Relaxed structures from a DFT study of these cases:
- an O vacancy near the interface of amorphous HfO2 on amorphous InGaZn4O7
- an O vacancy with added 2 F near the interface of amorphous HfO2 on amorphous InGaZn4O7

They can include metastable forms and reference structures, such as a clean host or a free molecule. Learned potentials proposed many of the starting structures, and made any amorphous part.

A periodic cell (F2Ga11Hf40In11O156Zn44), relaxed in r2SCAN:
264
Lattice="11 0 0 0 11 0 0 0 26.5684" pbc="T T T"
O 4.367 8.574 0.183
O 10.944 7.078 0.545
O 2.904 6.428 0.724
In 1.434 2.473 0.845
O 6.762 8.925 0.928
O 9.709 9.455 0.868
Zn 7.333 7.063 1.102
Zn 0.164 10.723 1.057
O 6.181 5.5 1.322
Zn 5.909 1.75 1.424
O 1.191 4.43 1.477
Zn 2.855 8.326 1.501
O 5.166 10.937 1.54
O 1.852 9.92 1.588
In 7.985 10.47 1.598
O 10.855 1.506 2.038
Zn 4.44 5.939 1.991
Zn 3.332 0.036 2.172
Zn 10.165 7.906 2.159
O 7.802 1.379 2.39
O 2.616 1.857 2.478
Zn 5.516 9.078 2.522
O 5.385 3.216 2.554
O 8.917 4.056 2.661
Zn 6.943 4.301 2.685
Ga 9.316 2.297 2.84
O 8.446 7.182 2.764
O 4.239 7.698 2.917
Zn 1.56 5.461 2.971
O 3.378 5.298 3.616
O 0.133 6.54 3.596
O 7.066 9.868 3.576
Zn 1.021 1.69 3.687
In 3.795 3.1 3.801
O 10.24 9.177 3.926
O 4.032 10.558 4.014
In 9.088 5.628 4.104
Zn 5.862 0.199 4.371
Zn 8.222 8.558 4.353
O 10.053 1.875 4.561
O 7.123 4.85 4.592
O 2.209 8.332 4.574
Ga 3.607 6.962 4.665
Ga 0.412 7.971 4.744
Zn 10.235 10.921 4.83
O 5.173 1.998 5.033
O 1.999 3.011 4.952
O 1.31 0.243 5.171
Ga 2.779 10.005 5.176
Zn 6.489 3.317 5.486
O 8.326 7.143 5.645
O 5.088 7.328 5.702
O 10.138 4.913 5.814
Zn 1.122 4.664 5.921
Zn 6.578 6.102 6.085
O 2.48 6.061 6.183
Zn 9.657 3.021 6.266
O 9.174 10.451 6.347
O 6.14 10.787 6.349
Ga 1.557 1.738 6.375
O 0.149 7.825 6.544
O 7.823 2.38 6.731
Zn 5.442 8.947 6.708
Zn 4.85 1.275 6.801
O 5.437 4.48 6.858
O 3.362 9.458 6.877
Ga 7.796 0.466 6.982
O 0.513 3.071 7.095
O 2.993 1.153 7.339
In 9.51 6.545 7.312
Zn 3.814 5.316 7.463
Zn 2.04 7.674 7.502
Zn 10.426 9.474 7.487
F 0.32 0.577 7.704
O 7.703 5.49 7.958
O 6.397 8.278 8.3
In 6.639 3.645 8.436
Ga 2.696 10.485 8.392
O 5.291 2.017 8.552
O 1.268 9.234 8.582
O 7.618 0.174 8.76
Zn 0.797 4.029 8.818
O 2.787 4.225 8.813
O 10.709 5.59 8.753
O 3.466 6.979 8.792
O 9.456 8.343 8.801
F 9.601 2.191 9.004
Zn 3.323 2.369 9.203
Zn 4.691 8.366 9.408
Ga 0.303 1.234 9.527
Zn 5.783 0.491 9.634
In 6.784 6.48 9.557
O 4.229 10.233 9.554
O 2.115 0.68 9.736
In 7.769 9.328 9.809
O 5.365 4.976 10.009
Zn 8.274 1.428 10.349
O 0.808 2.808 10.297
O 10.239 0.013 10.361
In 3.319 5.578 10.424
In 0.038 9.077 10.358
O 7.324 3.195 10.462
Ga 10.29 6.038 10.463
O 6.148 8.067 10.814
O 8.44 6.222 10.873
O 0.608 7.195 11.014
O 6.985 0.041 11.132
O 4.012 2.176 11.062
Zn 5.537 3.409 11.358
In 3.345 0.045 11.5
O 9.029 8.96 11.51
Zn 8.386 4.367 11.637
O 10.369 4.678 11.742
Zn 10.741 2.771 11.908
O 1.608 9.838 11.908
O 3.761 7.016 11.969
O 2.295 4.741 12.1
Zn 2.115 8.003 12.158
Zn 9.434 10.758 12.203
O 9.098 1.721 12.264
Zn 2.567 2.775 12.258
Zn 8.325 7.478 12.541
Ga 5.221 8.02 12.492
O 4.737 9.792 12.544
Zn 6.382 10.842 12.946
O 0.995 1.853 13.074
Zn 0.561 5.54 13.072
O 5.139 4.073 13.164
O 6.554 7.093 13.396
O 3.707 0.943 13.467
O 8.175 4.178 13.571
Zn 3.477 5.112 13.656
Zn 1.054 10.934 13.707
O 6.529 1.675 13.773
Ga 8.251 2.342 13.843
O 1.397 7.208 13.758
O 9.561 6.74 13.879
O 10.208 10.065 13.858
Zn 6.467 5.149 13.97
Zn 10.752 8.214 14.311
O 7.149 9.633 14.287
O 2.933 3.24 14.358
Hf 4.772 2.269 14.648
O 10.934 4.334 14.637
Zn 4.074 10.304 14.593
O 4.499 8.279 14.73
O 2.155 9.81 14.914
Hf 1.135 2.755 15.022
O 9.283 1.573 15.159
Hf 9.271 5.319 15.328
O 3.086 5.816 15.441
Hf 2.569 7.777 15.411
Hf 8.737 10.379 15.353
Hf 6.494 7.896 15.508
O 7.249 5.945 15.604
O 0.935 0.953 15.717
O 4.767 0.74 16.023
O 5.093 3.814 16.022
O 0.628 7.979 16.145
O 8.456 8.385 16.097
O 8.204 3.812 16.236
O 7.54 0.488 16.558
O 10.229 10.038 16.616
O 1.879 3.369 16.84
Hf 1.291 10.317 16.893
O 5.344 6.566 17.014
O 5.869 9.118 17.012
Hf 3.412 4.698 17.125
O 9.802 6.057 17.128
Hf 8.743 2.104 17.203
O 2.883 8.787 17.202
Hf 6.593 4.725 17.362
Hf 10.066 8.067 17.437
Hf 5.838 0.091 17.661
O 1.96 0.703 18.138
O 10.258 3.535 18.054
Hf 4.461 7.936 18.189
O 10.135 1.049 18.31
O 7.234 2.846 18.31
O 2.978 6.246 18.373
Hf 0.915 2.315 18.516
O 4.887 4.263 18.509
O 0.3 9.398 18.643
O 7.668 5.81 18.745
O 8.733 8.651 18.923
O 7.466 0.254 19.025
O 4.72 9.886 18.966
O 5.086 1.488 19.224
Hf 9.551 5.111 19.186
O 2.296 3.79 19.279
O 0.289 6.84 19.357
Hf 9.343 10.6 19.557
O 5.605 7.412 19.844
Hf 4.176 3.218 20.09
Hf 1.828 5.659 20.123
Hf 7.186 1.962 20.303
Hf 7.638 7.673 20.299
O 8.632 3.611 20.366
Hf 1.036 8.743 20.372
O 0.606 1.979 20.52
O 2.373 10.286 20.563
Hf 4.335 10.949 20.564
O 2.709 7.555 20.702
O 10.916 4.66 20.75
O 8.956 1.093 20.857
O 8.955 6.384 20.946
O 5.888 3.39 21.119
O 10.852 10.313 21.058
O 3.314 1.649 21.188
O 3.588 5.006 21.215
O 8.323 9.489 21.297
O 6.14 0.497 21.446
Hf 9.985 2.715 21.567
Hf 4.667 7.334 21.683
Hf 1.563 0.692 21.828
O 4.682 9.412 21.898
O 10.937 7.953 22.073
O 6.683 7.954 22.175
O 1.39 5.894 22.342
Hf 10.2 5.866 22.475
O 7.854 2.503 22.687
O 5.736 5.847 22.676
Hf 6.557 10.01 22.725
Hf 9.851 9.831 22.84
O 10.824 1.118 22.946
O 1.735 3.23 22.97
Hf 6.533 4.026 22.98
O 1.641 9.69 23.003
O 10.292 3.903 23.207
Hf 2.961 4.651 23.156
O 3.566 7.236 23.398
Hf 1.54 7.687 23.446
O 8.264 5.445 23.451
O 4.617 3.437 23.644
O 8.255 10.838 23.583
O 2.342 0.965 23.787
O 8.826 8.211 23.779
Hf 7.084 7.037 24.1
O 5.706 0.55 24.251
Hf 0.528 2.426 24.476
O 10.968 6.676 24.492
O 6.035 8.85 24.53
Hf 7.743 1.469 24.667
O 10.766 9.634 24.727
Hf 4.044 1.842 24.862
Zn 9.117 4.095 24.891
O 2.476 5.613 24.901
O 7.165 3.537 24.987
Hf 1.823 10.392 24.989
O 9.533 2.045 25.111
O 5.575 6.085 25.286
O 2.132 8.372 25.288
Hf 3.883 7.12 25.512
O 2.375 2.866 25.602
Hf 9.84 8.058 25.632
O 10.958 4.057 25.735
O 3.642 10.977 25.777
O 8.178 6.962 25.912
O 0.804 0.825 26.062
Hf 5.542 10.14 26.082
Zn 5.888 4.357 26.272
O 7.258 0.373 26.353
O 5.092 2.559 26.385
Hf 1.049 5.598 26.365

A periodic cell (F2Ga11Hf40In11O156Zn44), relaxed in r2SCAN:
264
Lattice="11 0 0 0 11 0 0 0 26.5684" pbc="T T T"
O 4.374 8.609 0.124
O 10.935 7.103 0.543
O 2.946 6.457 0.647
In 1.48 2.524 0.813
O 9.721 9.481 0.867
O 6.74 8.955 0.953
Zn 7.295 7.095 1.096
Zn 0.176 10.761 1.054
O 6.178 5.502 1.308
Zn 5.878 1.798 1.448
O 1.271 4.48 1.454
Zn 2.876 8.355 1.469
O 5.173 10.987 1.498
O 1.867 9.95 1.553
In 7.988 10.488 1.581
O 10.873 1.565 2.005
Zn 4.428 5.976 1.959
Zn 3.339 0.067 2.181
Zn 10.172 7.892 2.181
O 7.803 1.418 2.312
O 2.673 1.889 2.398
O 5.412 3.21 2.643
Zn 5.494 9.183 2.57
O 8.92 4.076 2.69
Zn 6.938 4.339 2.695
Ga 9.313 2.313 2.777
O 8.41 7.183 2.751
O 4.258 7.751 2.848
Zn 1.481 5.216 3.184
O 3.468 5.401 3.605
O 7.093 9.957 3.597
Zn 0.993 1.868 3.654
O 0.127 6.543 3.655
In 3.708 3.19 3.762
O 10.167 9.123 3.884
O 4.121 10.399 3.953
In 9.075 5.671 4.108
Zn 8.148 8.541 4.328
Zn 5.823 0.242 4.409
O 1.671 3.589 4.397
O 9.996 1.782 4.524
O 7.107 4.845 4.619
Ga 3.633 7.048 4.585
O 2.228 8.359 4.585
Zn 10.007 10.855 4.745
Ga 0.418 8.024 4.793
O 1.998 0.844 4.999
O 5.02 2.034 5.07
Ga 2.767 10.081 5.157
Zn 6.369 3.336 5.463
O 8.255 7.159 5.655
O 5.07 7.391 5.696
O 10.029 4.906 5.842
F 0.674 10.017 5.84
Zn 1.032 4.795 5.867
Zn 6.514 6.125 6.048
Zn 9.607 3.017 6.083
O 2.45 6.089 6.247
O 9.041 10.451 6.352
O 6.082 10.85 6.4
Ga 1.474 1.622 6.535
O 0.095 7.648 6.578
Zn 5.397 8.99 6.728
Zn 4.734 1.272 6.817
O 7.807 2.423 6.753
O 0.537 3.096 6.933
O 5.374 4.503 6.881
O 3.389 9.59 6.886
Ga 7.733 0.512 7.016
In 9.437 6.499 7.316
Zn 10.364 9.401 7.374
Zn 3.738 5.306 7.479
Zn 1.96 7.642 7.521
O 2.932 1.219 7.566
F 0.2 0.656 7.734
O 7.636 5.517 8.003
In 6.63 3.657 8.408
O 6.362 8.35 8.355
O 5.301 2.028 8.54
Ga 2.697 10.481 8.456
O 1.262 9.266 8.619
Zn 0.697 3.936 8.732
O 7.675 0.302 8.827
O 10.663 5.549 8.753
O 9.419 8.354 8.787
O 2.652 4.184 8.898
O 3.421 6.977 8.851
Zn 3.391 2.409 9.24
Zn 4.657 8.365 9.444
Ga 0.313 1.015 9.616
In 6.752 6.478 9.619
O 4.183 10.245 9.624
Zn 5.738 0.543 9.683
In 7.736 9.355 9.797
O 2.074 0.757 9.893
O 10.737 2.679 9.869
O 5.333 4.941 10.027
In 10.957 8.965 10.318
O 10.106 10.907 10.337
O 7.377 3.171 10.432
Zn 8.217 1.386 10.483
In 3.279 5.562 10.453
Ga 10.289 5.954 10.473
O 8.441 6.167 10.899
O 6.06 8.017 10.867
O 0.609 7.128 11.006
O 4.103 2.113 11.059
O 6.906 10.983 11.151
Zn 5.576 3.411 11.362
O 8.97 8.896 11.508
In 3.333 10.986 11.562
Zn 8.41 4.324 11.66
Zn 10.752 2.71 11.841
O 10.41 4.616 11.761
O 1.567 9.789 11.894
O 2.286 4.61 12.075
O 3.718 6.906 12.11
Zn 2.071 7.965 12.188
Zn 9.414 10.656 12.245
O 9.09 1.621 12.306
Zn 2.748 2.684 12.394
Zn 8.309 7.424 12.567
Ga 5.178 7.959 12.584
O 4.707 9.744 12.609
O 1.02 1.829 12.963
Zn 6.371 10.79 12.989
Zn 0.578 5.463 13.099
O 5.142 4.032 13.171
O 6.557 7.036 13.425
O 3.703 0.945 13.47
O 8.176 4.117 13.573
Zn 3.485 5.134 13.613
Zn 1.037 10.879 13.703
O 6.54 1.631 13.803
O 1.386 7.131 13.779
Ga 8.269 2.288 13.889
O 9.552 6.682 13.893
O 10.208 9.988 13.877
Zn 6.476 5.099 13.993
O 7.173 9.587 14.295
O 2.947 3.217 14.384
Zn 10.747 8.139 14.352
O 10.928 4.269 14.634
Zn 4.075 10.268 14.625
Hf 4.799 2.249 14.687
O 4.524 8.214 14.735
O 2.177 9.721 14.867
Hf 1.138 2.698 14.992
O 9.328 1.533 15.19
Hf 9.276 5.264 15.344
O 3.101 5.76 15.434
Hf 2.586 7.719 15.428
Hf 8.751 10.327 15.386
Hf 6.514 7.851 15.543
O 0.994 0.859 15.599
O 7.263 5.899 15.62
O 4.758 0.694 16.021
O 5.096 3.774 16.039
O 8.476 8.347 16.124
O 8.193 3.757 16.226
O 0.654 7.932 16.165
O 7.533 0.469 16.539
O 10.264 9.992 16.625
O 1.836 3.319 16.806
Hf 1.319 10.278 16.875
O 5.371 6.572 17.017
O 5.881 9.107 17.021
Hf 3.383 4.649 17.131
O 9.814 6.021 17.121
Hf 8.728 2.071 17.234
O 2.911 8.79 17.183
Hf 6.6 4.716 17.382
Hf 10.113 8.022 17.482
Hf 5.844 0.078 17.672
O 1.949 0.702 18.085
O 10.245 3.513 18.062
Hf 4.47 7.927 18.197
O 10.157 1.025 18.29
O 7.238 2.867 18.334
O 2.966 6.243 18.319
Hf 0.903 2.306 18.514
O 4.883 4.275 18.502
O 0.352 9.378 18.648
O 7.681 5.814 18.737
O 8.754 8.662 18.919
O 7.493 0.293 19.004
O 4.726 9.884 18.972
O 5.086 1.492 19.207
O 2.309 3.807 19.212
Hf 9.564 5.112 19.185
O 0.259 6.82 19.3
Hf 9.354 10.604 19.57
O 5.625 7.416 19.835
Hf 4.181 3.23 20.089
Hf 1.823 5.667 20.095
Hf 7.201 1.987 20.326
Hf 7.653 7.689 20.299
O 8.644 3.635 20.377
Hf 1.07 8.779 20.391
O 0.62 1.992 20.509
O 2.737 7.56 20.631
O 2.389 10.316 20.571
Hf 4.35 10.971 20.563
O 10.938 4.665 20.737
O 8.979 1.12 20.844
O 8.963 6.395 20.941
O 5.889 3.417 21.106
O 10.867 10.341 21.052
O 3.327 1.672 21.179
O 3.556 4.984 21.203
O 8.337 9.511 21.281
O 6.155 0.516 21.434
Hf 10.005 2.741 21.567
Hf 4.68 7.365 21.678
Hf 1.575 0.727 21.842
O 4.702 9.437 21.889
O 10.948 7.968 22.055
O 6.699 7.976 22.163
O 1.393 5.918 22.316
Hf 10.196 5.894 22.482
O 5.738 5.873 22.646
O 7.846 2.529 22.659
Hf 6.584 10.028 22.718
Hf 9.882 9.858 22.85
O 10.827 1.137 22.946
O 1.696 3.207 22.911
Hf 6.53 4.056 22.975
O 1.612 9.705 22.998
Hf 2.918 4.63 23.142
O 10.286 3.935 23.204
O 3.567 7.303 23.37
O 8.265 5.475 23.451
Hf 1.533 7.69 23.46
O 8.277 10.879 23.549
O 4.609 3.463 23.621
O 2.374 0.972 23.773
O 8.834 8.252 23.772
Hf 7.097 7.071 24.098
O 5.72 0.59 24.232
Hf 0.519 2.455 24.483
O 10.944 6.711 24.473
O 6.059 8.887 24.508
Hf 7.749 1.487 24.657
O 10.763 9.678 24.741
O 2.44 5.674 24.835
Hf 4.064 1.864 24.853
Zn 9.125 4.129 24.9
O 7.168 3.556 24.97
Hf 1.833 10.417 24.99
O 9.536 2.084 25.109
O 5.589 6.105 25.258
O 2.119 8.399 25.287
O 2.387 2.922 25.536
Hf 3.897 7.149 25.474
Hf 9.838 8.098 25.646
O 10.975 4.097 25.729
O 3.651 0.012 25.764
O 8.169 7.012 25.912
O 0.823 0.871 26.046
Hf 5.55 10.17 26.079
O 7.3 0.353 26.303
Zn 5.898 4.383 26.258
O 5.092 2.594 26.387
Hf 1.08 5.642 26.39

A periodic cell (F2Ga11Hf40In11O156Zn44), relaxed in r2SCAN:
264
Lattice="11 0 0 0 11 0 0 0 26.5684" pbc="T T T"
O 4.356 8.589 0.122
O 2.908 6.461 0.639
O 10.916 7.123 0.564
In 1.482 2.53 0.795
O 9.657 9.502 0.896
O 6.712 8.95 0.952
Zn 0.084 10.812 0.993
Zn 7.285 7.091 1.11
O 6.1 5.552 1.342
O 1.268 4.484 1.422
Zn 2.792 8.364 1.406
O 1.799 9.967 1.389
Zn 5.779 1.799 1.482
In 7.917 10.515 1.595
O 5.104 10.96 1.561
O 10.796 1.61 1.909
Zn 4.353 6.034 2.002
Zn 3.241 0.003 2.215
O 7.702 1.482 2.198
Zn 10.13 7.956 2.183
O 2.564 1.829 2.437
O 8.849 4.183 2.548
Zn 5.467 9.124 2.523
Ga 9.216 2.404 2.6
O 5.337 3.258 2.655
Zn 6.872 4.379 2.714
O 8.384 7.232 2.774
O 4.119 7.83 2.872
Zn 1.414 5.221 3.154
Zn 0.855 1.825 3.629
O 3.376 5.441 3.629
O 0.09 6.561 3.643
O 6.988 9.956 3.6
In 3.604 3.213 3.719
O 10.161 9.179 3.934
In 9.086 5.679 4.072
O 3.863 10.602 4.087
O 9.749 1.909 4.338
O 1.557 3.539 4.29
Zn 5.672 0.198 4.412
Zn 8.131 8.594 4.357
O 7.184 4.769 4.667
Ga 3.551 7.086 4.653
O 2.143 8.46 4.669
Zn 10.023 10.995 4.675
Ga 0.375 8.015 4.772
O 4.853 2.061 5.044
O 1.034 0.355 5.056
Zn 6.167 3.369 5.436
Ga 2.695 10.147 5.394
O 8.318 7.142 5.645
O 5.143 7.373 5.563
Zn 9.197 3.096 5.833
O 10.106 4.825 5.828
Zn 1.137 4.648 5.877
Zn 6.543 6.105 6.06
O 8.863 10.482 6.143
O 2.43 6.122 6.246
O 5.943 10.832 6.4
Ga 1.121 1.476 6.558
O 0.042 7.882 6.584
O 7.526 2.427 6.705
Zn 5.397 8.905 6.719
Zn 4.57 1.302 6.781
Ga 7.599 0.54 6.944
O 2.771 0.579 6.936
O 5.331 4.542 6.893
F 10.283 1.942 6.995
O 3.38 9.183 6.961
O 1.573 3.14 7.064
Zn 9.892 9.348 7.229
In 9.509 6.408 7.275
Zn 3.682 5.281 7.546
Zn 2.067 7.64 7.554
F 0.329 0.034 7.81
O 7.672 5.47 7.949
O 6.397 8.315 8.331
In 6.555 3.642 8.402
Ga 2.756 10.328 8.433
O 5.12 2.018 8.496
Zn 0.811 3.911 8.689
O 10.756 5.537 8.722
O 7.67 0.281 8.755
O 9.348 8.338 8.773
O 3.579 6.886 8.863
O 1.547 9.009 8.92
O 2.732 4.265 9.102
Zn 3.362 2.481 9.326
Ga 0.394 0.949 9.533
Zn 4.687 8.338 9.455
Zn 5.766 0.563 9.606
O 2.208 0.835 9.611
In 6.816 6.472 9.568
O 4.265 10.235 9.614
O 10.858 2.626 9.81
In 7.677 9.357 9.836
O 5.454 4.915 10.084
In 10.907 8.916 10.212
O 10.177 10.91 10.336
Zn 8.299 1.343 10.435
O 7.407 3.101 10.378
Ga 10.348 5.908 10.452
In 3.415 5.601 10.558
O 8.496 6.132 10.856
O 6.15 8.019 10.856
O 6.923 0.023 11.109
O 4.133 2.11 11.11
O 0.54 7.149 11.088
Zn 5.648 3.373 11.404
In 3.447 0.014 11.544
O 8.99 8.919 11.492
Zn 8.454 4.281 11.601
O 10.469 4.569 11.725
Zn 10.814 2.668 11.784
O 1.658 9.938 11.915
O 3.736 7.094 12.006
Zn 2.055 8.07 12.137
O 2.375 4.661 12.185
Zn 9.527 10.649 12.248
O 9.141 1.61 12.284
Zn 2.789 2.703 12.447
Zn 8.364 7.407 12.521
Ga 5.237 8.001 12.578
O 4.811 9.792 12.622
O 1.061 1.858 12.976
Zn 6.471 10.815 12.979
Zn 0.628 5.483 13.071
O 5.177 4.029 13.198
O 6.61 7.053 13.401
O 3.756 0.963 13.493
O 8.214 4.116 13.523
O 1.443 7.176 13.744
Zn 1.119 10.898 13.698
O 6.592 1.644 13.803
Zn 3.513 5.055 13.757
Ga 8.326 2.291 13.867
Zn 6.529 5.122 13.949
O 9.59 6.679 13.864
O 10.271 9.99 13.895
Zn 10.782 8.131 14.341
O 7.231 9.602 14.306
O 2.98 3.189 14.452
O 10.963 4.286 14.621
Zn 4.136 10.277 14.613
Hf 4.85 2.24 14.716
O 4.578 8.209 14.713
O 2.24 9.752 14.887
Hf 1.145 2.698 15.012
O 9.37 1.545 15.185
Hf 9.303 5.266 15.316
Hf 2.625 7.738 15.39
Hf 8.812 10.324 15.406
O 3.103 5.772 15.5
Hf 6.567 7.862 15.535
O 1.009 0.86 15.62
O 7.284 5.903 15.596
O 4.813 0.688 16.036
O 5.098 3.779 16.07
O 0.691 7.93 16.147
O 8.525 8.343 16.125
O 8.203 3.76 16.199
O 7.59 0.457 16.569
O 10.306 9.983 16.67
O 1.83 3.323 16.83
Hf 1.362 10.264 16.878
O 5.409 6.569 17.019
O 5.926 9.102 17.032
O 9.828 6.007 17.09
Hf 8.757 2.091 17.223
Hf 3.381 4.647 17.189
O 2.955 8.769 17.165
Hf 6.613 4.721 17.365
Hf 10.173 7.991 17.497
Hf 5.878 0.067 17.688
O 1.966 0.689 18.107
O 10.251 3.507 18.063
Hf 4.504 7.923 18.186
O 10.157 1.018 18.308
O 7.256 2.857 18.322
O 2.996 6.249 18.388
Hf 0.909 2.289 18.521
O 4.906 4.285 18.526
O 0.462 9.303 18.648
O 7.701 5.822 18.725
O 8.808 8.65 18.938
O 7.477 0.267 19.043
O 4.725 9.888 18.973
O 5.105 1.499 19.221
O 2.317 3.812 19.216
Hf 9.581 5.116 19.177
O 0.214 6.729 19.252
Hf 9.337 10.608 19.587
O 5.626 7.415 19.849
Hf 4.189 3.237 20.104
Hf 1.804 5.659 20.12
Hf 7.199 1.997 20.327
Hf 7.662 7.684 20.297
O 8.642 3.632 20.385
Hf 1.094 8.822 20.44
O 0.613 1.993 20.512
O 2.401 10.337 20.633
Hf 4.364 10.982 20.571
O 2.694 7.542 20.718
O 10.926 4.653 20.76
O 8.967 1.126 20.861
O 8.945 6.379 20.959
O 5.894 3.425 21.122
O 10.853 10.35 21.053
O 3.337 1.686 21.182
O 3.525 4.945 21.249
O 8.331 9.511 21.293
O 6.157 0.524 21.452
Hf 10.001 2.748 21.571
Hf 4.682 7.359 21.695
Hf 1.578 0.771 21.876
O 4.72 9.431 21.879
O 10.942 7.938 22.051
O 6.707 7.963 22.17
O 1.371 5.869 22.35
Hf 10.171 5.89 22.5
O 7.829 2.533 22.689
O 5.732 5.875 22.664
Hf 6.604 10.015 22.705
O 1.638 3.103 22.869
Hf 9.909 9.861 22.877
O 10.808 1.117 22.974
Hf 6.504 4.052 23.002
O 1.508 9.692 23.022
O 10.258 3.927 23.223
Hf 2.848 4.542 23.159
O 3.58 7.351 23.393
O 8.249 5.468 23.483
Hf 1.539 7.661 23.454
O 4.578 3.447 23.623
O 8.28 10.875 23.557
O 2.429 0.905 23.773
O 8.839 8.244 23.781
Hf 7.087 7.073 24.11
O 5.696 0.603 24.24
Hf 0.449 2.457 24.504
O 10.937 6.718 24.493
O 6.059 8.897 24.509
Hf 7.719 1.476 24.657
O 2.423 5.673 24.816
O 10.721 9.715 24.808
Hf 4.053 1.84 24.857
Zn 9.076 4.135 24.925
O 7.12 3.544 25.002
Hf 1.815 10.402 25.022
O 9.492 2.089 25.154
O 5.584 6.096 25.269
O 2.092 8.38 25.29
O 2.347 2.943 25.48
Hf 3.888 7.129 25.471
O 10.933 4.117 25.731
Hf 9.819 8.106 25.661
O 3.637 0.011 25.801
O 8.151 7.018 25.929
O 0.807 0.903 26.016
Hf 5.523 10.158 26.079
O 7.259 0.32 26.289
Zn 5.854 4.384 26.297
O 5.014 2.607 26.427
Hf 1.048 5.665 26.369
